Relaxed crystal structures

YNi6Ga4 (P-6m2), relaxed in r2SCAN:
{"group": "P-6m2", "cell": {"a": 6.756, "c": 3.767}, "sites": [["Y", "1a", 0, 0, 0], ["Ni", "3j", 0.5347, 0.4653, 0], ["Ni", "3k", 0.207, 0.793, 0.5], ["Ga", "1c", "1/3", "2/3", 0], ["Ga", "3k", 0.8013, 0.1987, 0.5]]}

YPt2Ga (P63/mmc), relaxed in r2SCAN:
{"group": "P6_3/mmc", "cell": {"a": 4.346, "c": 9.122}, "sites": [["Y", "2c", "1/3", "2/3", 0.25], ["Ga", "2a", 0, 0, 0], ["Pt", "4f", "1/3", "2/3", 0.5828]]}

Y5Ni9Ga3 (P3m1), relaxed in r2SCAN:
{"group": "P3m1", "cell": {"a": 5.185, "c": 11.896}, "sites": [["Y", "1a", 0, 0, 0.372], ["Y", "1a", 0, 0, 0.6274], ["Y", "1c", "2/3", "1/3", 0.7063], ["Y", "1c", "2/3", "1/3", 0.9679], ["Y", "1b", "1/3", "2/3", 0.221], ["Ga", "1a", 0, 0, -0.0031], ["Ga", "1c", "2/3", "1/3", 0.3279], ["Ga", "1b", "1/3", "2/3", 0.6616], ["Ni", "3d", 0.497, 0.503, 0.4924], ["Ni", "3d", 0.1681, 0.8319, 0.8316], ["Ni", "3d", 0.8368, 0.1632, 0.1611]]}

Y3Os4Ga8 (Pm-3m), relaxed in r2SCAN:
{"group": "Pm-3m", "cell": {"a": 6.473}, "sites": [["Y", "3c", 0, 0.5, 0.5], ["Os", "1a", 0, 0, 0], ["Os", "3d", 0.5, 0, 0], ["Ga", "8g", 0.2238, 0.2238, 0.2238]]}

Y3Pt8Ga3 (Pm-3m), relaxed in r2SCAN:
{"group": "Pm-3m", "cell": {"a": 6.433}, "sites": [["Y", "3c", 0, 0.5, 0.5], ["Ga", "3d", 0.5, 0, 0], ["Pt", "8g", 0.2148, 0.2148, 0.2148]]}

Y3Rh8Ga3 (Pm-3m), relaxed in r2SCAN:
{"group": "Pm-3m", "cell": {"a": 6.272}, "sites": [["Y", "3c", 0, 0.5, 0.5], ["Ga", "3d", 0.5, 0, 0], ["Rh", "8g", 0.218, 0.218, 0.218]]}

Y2Pt5Ga4 (P-3m1), relaxed in r2SCAN:
{"group": "P-3m1", "cell": {"a": 4.338, "c": 12.472}, "sites": [["Y", "2c", 0, 0, 0.2549], ["Pt", "1a", 0, 0, 0], ["Pt", "2d", "1/3", "2/3", 0.1233], ["Pt", "2d", "1/3", "2/3", 0.3726], ["Ga", "2d", "1/3", "2/3", 0.9137], ["Ga", "2d", "1/3", "2/3", 0.5715]]}

Y2Pt5Ga4 (P-3m1), relaxed in MS2:
{"group": "P-3m1", "cell": {"a": 4.332, "c": 12.291}, "sites": [["Y", "2c", 0, 0, 0.2551], ["Pt", "1a", 0, 0, 0], ["Pt", "2d", "1/3", "2/3", 0.1216], ["Pt", "2d", "1/3", "2/3", 0.3712], ["Ga", "2d", "1/3", "2/3", 0.9112], ["Ga", "2d", "1/3", "2/3", 0.5725]]}

YPt6Ga4 (P-6m2), relaxed in r2SCAN:
{"group": "P-6m2", "cell": {"a": 4.298, "c": 11.917}, "sites": [["Y", "1a", 0, 0, 0], ["Pt", "2h", "1/3", "2/3", 0.1375], ["Ga", "2i", "2/3", "1/3", 0.1753], ["Pt", "2g", 0, 0, 0.2615], ["Ga", "2h", "1/3", "2/3", 0.3723], ["Pt", "2i", "2/3", "1/3", 0.3878]]}

Y2Pt3Ga3 (Im-3m), relaxed in r2SCAN:
{"group": "Im-3m", "cell": {"a": 8.591}, "sites": [["Y", "8c", 0.25, 0.25, 0.25], ["Pt", "12d", 0.25, 0, 0.5], ["Ga", "12e", 0.3296, 0, 0]]}

Y4Pt7Ga6 (Im-3m), relaxed in r2SCAN:
{"group": "Im-3m", "cell": {"a": 8.55}, "sites": [["Y", "8c", 0.25, 0.25, 0.25], ["Ga", "12d", 0.25, 0, 0.5], ["Pt", "12e", 0.3278, 0, 0], ["Pt", "2a", 0, 0, 0]]}

Y3Pt8Ga6 (P-6m2), relaxed in r2SCAN:
{"group": "P-6m2", "cell": {"a": 4.377, "c": 18.404}, "sites": [["Y", "1a", 0, 0, 0], ["Y", "2g", 0, 0, 0.339], ["Pt", "2h", "1/3", "2/3", 0.0853], ["Pt", "2g", 0, 0, 0.1691], ["Pt", "2i", "2/3", "1/3", 0.2522], ["Pt", "2i", "2/3", "1/3", 0.425], ["Ga", "2i", "2/3", "1/3", 0.112], ["Ga", "2h", "1/3", "2/3", 0.2262], ["Ga", "2h", "1/3", "2/3", 0.4327]]}

Y2Ir6Ga9 (P6/mmm), relaxed in r2SCAN:
{"group": "P6/mmm", "cell": {"a": 9.276, "c": 4.082}, "sites": [["Y", "2d", "1/3", "2/3", 0.5], ["Ir", "6l", 0.182, 0.364, 0], ["Ga", "6k", 0.2877, 0, 0.5], ["Ga", "3f", 0.5, 0, 0]]}

Y3Os3Ga8 (Pm-3m), relaxed in r2SCAN:
{"group": "Pm-3m", "cell": {"a": 6.4}, "sites": [["Y", "3c", 0, 0.5, 0.5], ["Os", "3d", 0.5, 0, 0], ["Ga", "8g", 0.206, 0.206, 0.206]]}

Y2Pt5Ga4 (Pnnm), relaxed in r2SCAN:
{"group": "Pnnm", "cell": {"a": 12.385, "b": 7.514, "c": 4.365}, "sites": [["Y", "4g", 0.2545, -0.0039, 0], ["Pt", "2a", 0, 0, 0], ["Pt", "4g", 0.1215, 0.3303, 0], ["Pt", "4g", 0.3751, 0.3317, 0], ["Ga", "4g", 0.0843, 0.6605, 0], ["Ga", "4g", 0.4213, 0.6707, 0]]}
